Relaxed surfaces of PdS2 (Pa-3)

Miller indices refer to the conventional cell with roughly a = 5.9 Å. A slab's termination, or an adsorbate's site, needn't be the most stable one. Unless it was free, the lattice is the bulk crystal's, which may come from another functional.

A (100) slab (8 Pd and 16 S atoms), relaxed in r2SCAN:
24
Lattice="5.9273 0 0 0 5.9273 0 0 0 24.3396" pbc="T T F"
S 2.313 2.242 7.006
S 0.65 5.206 7.006
Pd 0.04 2.898 7.619
Pd 2.923 5.862 7.619
S 5.325 0.558 8.056
S 3.566 3.522 8.056
S 2.365 0.678 10.125
S 0.599 3.642 10.125
Pd 5.925 0.064 10.66
Pd 2.966 3.028 10.66
S 5.338 2.45 11.252
S 3.553 5.414 11.252
S 2.375 2.45 13.088
S 0.589 5.414 13.088
Pd 2.961 0.064 13.679
Pd 0.002 3.028 13.679
S 5.328 0.678 14.215
S 3.563 3.642 14.215
S 2.362 0.558 16.284
S 0.602 3.522 16.284
Pd 3.004 2.898 16.72
Pd 5.887 5.862 16.72
S 5.277 2.242 17.333
S 3.614 5.206 17.333

A (511) slab (36 Pd and 72 S atoms), relaxed in r2SCAN with the first 48 atoms held:
108
Lattice="8.3825 0 0 4.1913 21.7784 0 0 0 27.0447" pbc="T T F"
S 2.096 8.617 11.47
S 8.383 15.155 11.486
S 2.922 3.471 11.711
Pd 4.191 5.646 11.703
Pd 8.383 5.646 11.703
S 5.461 7.822 11.695
S 3.365 14.36 11.711
Pd 6.287 16.535 11.703
Pd 10.478 16.535 11.703
S 9.209 18.711 11.695
S 6.287 2.676 11.936
S 4.191 17.916 11.92
S 6.287 4.584 12.611
S 4.191 11.122 12.627
Pd 4.191 1.613 12.844
Pd 8.383 1.613 12.844
S 1.269 3.789 12.835
Pd 6.287 12.502 12.844
Pd 10.478 12.502 12.844
S 5.018 14.678 12.835
S 7.556 10.327 12.852
S 11.304 21.216 12.852
S 8.383 13.883 13.06
S 6.287 20.421 13.077
S 2.096 0.551 13.751
S 8.383 7.089 13.767
S 3.365 6.294 13.992
Pd 2.096 8.469 13.984
Pd 6.287 8.469 13.984
S 9.209 10.645 13.976
S 7.113 17.183 13.992
Pd 4.191 19.359 13.984
Pd 8.383 19.359 13.984
S 9.652 21.534 13.976
S 4.191 9.85 14.201
S 10.478 16.388 14.217
S 4.191 3.056 14.908
S 10.478 18.296 14.892
S 7.556 2.261 15.133
Pd 2.096 4.436 15.125
Pd 6.287 4.436 15.125
S 5.018 6.612 15.117
S 2.922 13.15 15.133
Pd 4.191 15.326 15.125
Pd 8.383 15.326 15.125
S 5.461 17.501 15.117
S 8.383 5.817 15.342
S 6.287 12.355 15.358
S 11.589 19.053 7.169
S 6.47 18.165 7.37
S 6.551 20.136 7.884
S 9.746 19.286 8.068
Pd 4.402 20.901 8.134
S 7.337 15.149 8.176
Pd 8.544 17.222 8.197
Pd 4.388 17.277 8.215
S 10.61 14.315 8.445
S 10.617 16.328 8.965
S 7.104 0.454 9.328
S 3.09 11.306 9.344
Pd 8.525 13.447 9.346
S 5.566 15.495 9.252
Pd 4.288 13.402 9.351
S 6.374 10.453 9.573
S 0.692 0.733 9.826
S 6.377 12.444 10.125
S 4.157 19.185 10.34
S 9.715 11.665 10.405
Pd 10.312 20.446 10.528
S 7.164 7.418 10.571
Pd 8.39 9.538 10.562
Pd 4.288 9.614 10.576
S 7.51 18.355 10.634
Pd 6.275 20.439 10.569
S 4.109 0.033 10.772
S 2.121 6.645 10.811
S 6.29 14.328 15.998
Pd 8.382 11.492 16.245
Pd 6.265 0.543 16.337
S 0.865 2.664 16.298
Pd 4.272 11.465 16.291
S 9.617 13.558 16.268
S 4.169 21.114 16.253
Pd 2.104 0.611 16.381
S 2.249 8.47 16.458
S 7.125 9.362 16.536
S 7.498 20.328 16.532
S 4.204 1.842 16.568
S 2.254 10.492 17.068
S 5.446 9.897 17.649
S 8.304 17.407 17.565
Pd 6.224 18.608 17.633
S 9.262 20.681 17.621
Pd 10.435 18.649 17.654
S 3.216 16.625 17.836
S 4.16 19.836 17.871
Pd 8.896 8.998 17.977
S 4.082 13.93 18.786
S 5.011 17.019 18.89
Pd 10.349 14.994 19.052
Pd 6.236 11.437 19.2
Pd 6.2 15.046 19.161
Pd 10.153 11.378 19.29
S 8.303 16.208 19.256
S 8.154 10.297 19.638
S 4.028 12.161 19.836
S 7.183 13.292 20.338
S 9.314 13.285 20.337
